Relaxed crystal structures

Sn6Ge (P4/mmm), relaxed in r2SCAN:
{"group": "P4/mmm", "cell": {"a": 3.075, "c": 20.115}, "sites": [["Sn", "2g", 0, 0, 0.1171], ["Sn", "2g", 0, 0, 0.2719], ["Sn", "2g", 0, 0, 0.4242], ["Ge", "1c", 0.5, 0.5, 0]]}

Sn6Ge (P-1), relaxed in r2SCAN:
{"group": "P-1", "cell": {"a": 7.891, "b": 7.886, "c": 7.89, "alpha": 99.59, "beta": 99.59, "gamma": 99.6}, "sites": [["Ge", "2i", 0.7638, 0.6958, 0.9079], ["Sn", "2i", 0.3347, 0.9943, 0.0529], ["Sn", "2i", 0.926, 0.2669, 0.1895], ["Sn", "2i", 0.4757, 0.5446, 0.3302], ["Sn", "2i", 0.0457, 0.8334, 0.4792], ["Sn", "2i", 0.6279, 0.1255, 0.627], ["Sn", "2i", 0.2011, 0.4144, 0.7883]]}

Sn6Ge (R-3), relaxed in r2SCAN:
{"group": "R-3", "cell": {"a": 12.051, "c": 11.139}, "sites": [["Ge", "6c", 0, 0, 0.1122], ["Sn", "18f", 0.2276, 0.1823, 0.1979], ["Sn", "18f", 0.238, 0.1873, 0.4525]]}

Sn6Ge (P21), relaxed in r2SCAN:
{"group": "P2_1", "cell": {"a": 12.012, "b": 7.479, "c": 12.019, "beta": 120.05}, "sites": [["Ge", "2a", 0.1893, 0.0625, 0.2421], ["Sn", "2a", 0.482, 0.0646, 0.1071], ["Sn", "2a", 0.7634, 0.0632, 0.9484], ["Sn", "2a", 0.0479, 0.0632, 0.815], ["Sn", "2a", 0.3341, 0.0879, 0.6641], ["Sn", "2a", 0.6205, 0.0628, 0.5133], ["Sn", "2a", 0.8969, 0.0643, 0.3791], ["Sn", "2a", 0.1936, 0.42, 0.2447], ["Sn", "2a", 0.4788, 0.4447, 0.095], ["Sn", "2a", 0.7617, 0.4434, 0.9377], ["Sn", "2a", 0.0402, 0.4435, 0.8076], ["Ge", "2a", 0.3317, 0.4454, 0.6678], ["Sn", "2a", 0.6244, 0.4452, 0.5318], ["Sn", "2a", 0.9024, 0.4447, 0.3791]]}

Sn6Ge (P-1), relaxed in r2SCAN:
{"group": "P-1", "cell": {"a": 7.889, "b": 7.887, "c": 15.782, "alpha": 99.58, "beta": 99.61, "gamma": 99.58}, "sites": [["Ge", "2i", 0.5511, 0.3411, 0.7414], ["Sn", "2i", 0.1236, 0.6385, 0.8147], ["Sn", "2i", 0.7111, 0.9113, 0.8834], ["Sn", "2i", 0.2582, 0.184, 0.9487], ["Sn", "2i", 0.8361, 0.4817, 0.0255], ["Sn", "2i", 0.4136, 0.7683, 0.1065], ["Ge", "2i", 0.9824, 0.0553, 0.1695], ["Sn", "2i", 0.5477, 0.3491, 0.2393], ["Sn", "2i", 0.137, 0.6228, 0.3064], ["Sn", "2i", 0.69, 0.9002, 0.3761], ["Sn", "2i", 0.2629, 0.1942, 0.4564], ["Sn", "2i", 0.8377, 0.4769, 0.5277], ["Sn", "2i", 0.4157, 0.7716, 0.6009], ["Sn", "2i", 0.9826, 0.0544, 0.6785]]}

Sn6Ge (C2/c), relaxed in r2SCAN:
{"group": "C2/c", "cell": {"a": 14.405, "b": 6.447, "c": 10.173, "beta": 98.17}, "sites": [["Ge", "4e", 0, 0.1341, 0.25], ["Sn", "8f", 0.1356, 0.1084, 0.6821], ["Sn", "8f", 0.2869, 0.1249, 0.1092], ["Sn", "8f", 0.4313, 0.1365, 0.5396]]}

Sn16Ge (Fd-3m), no spin, relaxed in r2SCAN:
{"group": "Fd-3m", "origin": 2, "cell": {"a": 17.498}, "sites": [["Ge", "8a", 0.125, 0.125, 0.125], ["Sn", "32e", 0.2129, 0.2129, 0.2129], ["Sn", "96g", 0.1823, 0.1823, 0.3695]]}

Sn (P63/mmc), no spin, relaxed in r2SCAN:
{"group": "P6_3/mmc", "cell": {"a": 4.629, "c": 7.624}, "sites": [["Sn", "4f", "1/3", "2/3", 0.0629]]}
